Relaxed structures from a DFT study of MoH2 adsorbed on Si-terminated hexagonal MoSi2(10-11)

They can include metastable forms and reference structures, such as a clean host or a free molecule. Learned potentials proposed many of the starting structures, and made any amorphous part.

A slab (H2Mo19Si42), relaxed in rev-vdW-DF2 with the first 27 atoms held:
63
Lattice="10.3614 0 0 -1.1248 10.3002 0 0 0 22.5" pbc="T T F"
Si 4.466 0.665 6
Si 9.451 2.389 6.018
Si 7.545 4.098 6
Si 2.169 5.822 6.018
Si 0.262 7.532 6
Si 5.248 9.255 6.018
Si 1.502 1.751 6.596
Si 4.58 5.184 6.596
Si 7.659 8.617 6.596
Si 7.383 1.099 7.139
Mo 5.476 2.832 7.148
Si 0.1 4.532 7.139
Mo 8.555 6.265 7.148
Si 3.179 7.965 7.139
Mo 1.273 9.699 7.148
Mo 9.818 0.487 7.717
Mo 2.536 3.92 7.717
Mo 5.614 7.354 7.717
Si 3.408 1.566 8.296
Mo 8.417 3.292 8.287
Si 6.487 4.999 8.296
Mo 1.134 6.726 8.287
Si -0.796 8.433 8.296
Mo 4.213 10.159 8.287
Si 0.491 2.657 8.839
Si 3.57 6.09 8.839
Si 6.649 9.524 8.839
Si 1.387 0.365 9.377
Si 6.367 2.122 9.419
Si 4.459 3.8 9.382
Si 9.439 5.552 9.414
Si 7.534 7.251 9.379
Si 2.156 8.925 9.433
Si 8.735 1.482 10.035
Si 1.487 4.861 10.059
Si 4.539 8.372 10.177
Si 4.303 0.799 10.505
Si 7.349 4.284 10.547
Mo 5.417 5.989 10.473
Mo 8.511 9.451 10.487
Mo 2.351 2.498 10.589
Si 0.054 7.679 10.552
Mo 9.756 3.652 11.088
Mo 2.475 6.971 11.149
Mo 6.766 0.248 11.191
Mo 5.345 3.067 11.62
Mo 8.321 6.5 11.607
Mo 1.05 9.856 11.646
Si 0.228 1.309 11.807
Si 3.414 4.663 11.836
Si 6.417 8.146 11.876
Si 7.764 2.47 12.216
Si 0.327 5.83 12.229
Si 8.778 0.025 12.843
Si 1.324 3.623 12.78
Si 6.355 5.15 12.803
Si 9.353 8.57 12.797
H 6.061 0.155 12.883
Mo 4.207 0.674 12.88
Si 4.612 6.819 12.865
Si 2.951 8.586 12.925
H 4.662 2.472 13.237
Si 2.024 1.514 13.438

A slab (H2Mo19Si42), relaxed in rev-vdW-DF2 with the first 27 atoms held:
63
Lattice="10.3614 0 0 -1.1248 10.3002 0 0 0 22.5" pbc="T T F"
Si 4.466 0.665 6
Si 9.451 2.389 6.018
Si 7.545 4.098 6
Si 2.169 5.822 6.018
Si 0.262 7.532 6
Si 5.248 9.255 6.018
Si 1.502 1.751 6.596
Si 4.58 5.184 6.596
Si 7.659 8.617 6.596
Si 7.383 1.099 7.139
Mo 5.476 2.832 7.148
Si 0.1 4.532 7.139
Mo 8.555 6.265 7.148
Si 3.179 7.965 7.139
Mo 1.273 9.699 7.148
Mo 9.818 0.487 7.717
Mo 2.536 3.92 7.717
Mo 5.614 7.354 7.717
Si 3.408 1.566 8.296
Mo 8.417 3.292 8.287
Si 6.487 4.999 8.296
Mo 1.134 6.726 8.287
Si -0.796 8.433 8.296
Mo 4.213 10.159 8.287
Si 0.491 2.657 8.839
Si 3.57 6.09 8.839
Si 6.649 9.524 8.839
Si 1.403 0.366 9.361
Si 6.364 2.111 9.433
Si 4.468 3.806 9.373
Si 9.432 5.545 9.421
Si 7.541 7.237 9.381
Si 2.166 8.958 9.422
Si 8.752 1.478 10.071
Si 1.465 4.907 10.082
Si 4.574 8.339 10.074
Mo 2.329 2.554 10.506
Mo 5.437 5.986 10.464
Mo 8.5 9.426 10.488
Si 4.296 0.833 10.558
Si 7.348 4.248 10.622
Si 0.083 7.69 10.587
Mo 9.759 3.632 11.136
Mo 6.716 0.165 11.179
Mo 2.514 7.039 11.186
Mo 5.257 3.072 11.614
Mo 8.345 6.503 11.633
Mo 1.082 9.889 11.598
Si 0.356 1.228 11.768
Si 3.368 4.683 11.808
Si 6.471 8.14 11.832
Si 3.483 9.268 12.223
Si 7.632 2.373 12.342
Si 0.394 5.818 12.258
Si 8.773 0.11 12.839
Si 3.329 1.678 12.767
Si 6.306 5.173 12.824
Si 4.545 6.821 12.812
Si -0.923 8.599 12.799
Si 1.295 3.408 12.87
Mo 9.604 2.23 13.798
H 7.958 2.855 13.973
H 9.108 2.196 15.471

A slab (H2Mo19Si42), relaxed in rev-vdW-DF2 with the first 27 atoms held:
63
Lattice="10.3614 0 0 -1.1248 10.3002 0 0 0 22.5" pbc="T T F"
Si 4.466 0.665 6
Si 9.451 2.389 6.018
Si 7.545 4.098 6
Si 2.169 5.822 6.018
Si 0.262 7.532 6
Si 5.248 9.255 6.018
Si 1.502 1.751 6.596
Si 4.58 5.184 6.596
Si 7.659 8.617 6.596
Si 7.383 1.099 7.139
Mo 5.476 2.832 7.148
Si 0.1 4.532 7.139
Mo 8.555 6.265 7.148
Si 3.179 7.965 7.139
Mo 1.273 9.699 7.148
Mo 9.818 0.487 7.717
Mo 2.536 3.92 7.717
Mo 5.614 7.354 7.717
Si 3.408 1.566 8.296
Mo 8.417 3.292 8.287
Si 6.487 4.999 8.296
Mo 1.134 6.726 8.287
Si -0.796 8.433 8.296
Mo 4.213 10.159 8.287
Si 0.491 2.657 8.839
Si 3.57 6.09 8.839
Si 6.649 9.524 8.839
Si 1.382 0.37 9.375
Si 6.363 2.112 9.415
Si 4.469 3.806 9.374
Si 9.438 5.507 9.417
Si 7.545 7.23 9.385
Si 2.171 8.98 9.412
Si 4.537 8.332 10.031
Si 8.762 1.443 10.065
Si 1.492 4.893 10.058
Mo 2.344 2.551 10.492
Mo 5.451 6.004 10.486
Si 0.105 7.711 10.488
Si 4.27 0.835 10.554
Si 7.351 4.249 10.564
Mo 8.505 9.383 10.586
Mo 6.669 0.205 11.095
Mo 9.771 3.58 11.142
Mo 2.543 7.056 11.151
Mo 5.259 3.067 11.617
Mo 8.39 6.451 11.648
Mo 1.117 9.926 11.625
Si 0.308 1.231 11.834
Si 3.338 4.68 11.823
Si 6.382 8.155 11.814
Si 7.63 2.409 12.25
Si 3.527 9.253 12.207
Si 0.595 5.433 12.417
Si 8.577 0.166 12.778
Si 3.306 1.712 12.819
Si 6.308 5.151 12.805
Si 4.537 6.848 12.838
Si 1.458 3.257 12.899
Mo -0.038 7.646 12.915
H 0.376 9.477 13.251
Si 8.121 8.342 13.511
H 0.406 6.321 14.058

A slab (H2Mo19Si42), relaxed in rev-vdW-DF2 with the first 27 atoms held:
63
Lattice="10.3614 0 0 -1.1248 10.3002 0 0 0 22.5" pbc="T T F"
Si 4.466 0.665 6
Si 9.451 2.389 6.018
Si 7.545 4.098 6
Si 2.169 5.822 6.018
Si 0.262 7.532 6
Si 5.248 9.255 6.018
Si 1.502 1.751 6.596
Si 4.58 5.184 6.596
Si 7.659 8.617 6.596
Si 7.383 1.099 7.139
Mo 5.476 2.832 7.148
Si 0.1 4.532 7.139
Mo 8.555 6.265 7.148
Si 3.179 7.965 7.139
Mo 1.273 9.699 7.148
Mo 9.818 0.487 7.717
Mo 2.536 3.92 7.717
Mo 5.614 7.354 7.717
Si 3.408 1.566 8.296
Mo 8.417 3.292 8.287
Si 6.487 4.999 8.296
Mo 1.134 6.726 8.287
Si -0.796 8.433 8.296
Mo 4.213 10.159 8.287
Si 0.491 2.657 8.839
Si 3.57 6.09 8.839
Si 6.649 9.524 8.839
Si 1.391 0.376 9.386
Si 6.384 2.084 9.409
Si 4.476 3.786 9.37
Si 9.421 5.535 9.424
Si 7.543 7.241 9.38
Si 2.166 8.972 9.397
Si 8.786 1.472 10.059
Si 1.44 4.909 10.072
Si 4.568 8.341 10.076
Mo 2.392 2.568 10.548
Mo 5.413 5.962 10.488
Mo 8.51 9.42 10.484
Si 4.285 0.811 10.593
Si 7.361 4.253 10.609
Si 0.04 7.663 10.566
Mo 2.471 7.11 11.124
Mo 6.723 0.167 11.17
Mo 9.795 3.617 11.156
Si 3.383 4.821 11.611
Mo 8.321 6.475 11.628
Mo 1.04 9.854 11.606
Mo 5.328 3.005 11.678
Si 0.271 1.276 11.888
Si 6.468 8.123 11.867
Si 7.738 2.355 12.22
Si 3.477 9.252 12.224
Si 0.363 5.875 12.282
Si 4.475 6.838 12.844
Si 9.339 8.562 12.82
Si 8.789 0.023 12.869
Si 1.276 3.563 12.911
Si 6.269 5.194 12.87
Si 2.726 1.413 13.017
H 5.031 2.29 13.402
Mo 3.69 3.524 13.616
H 4.459 3.729 15.159
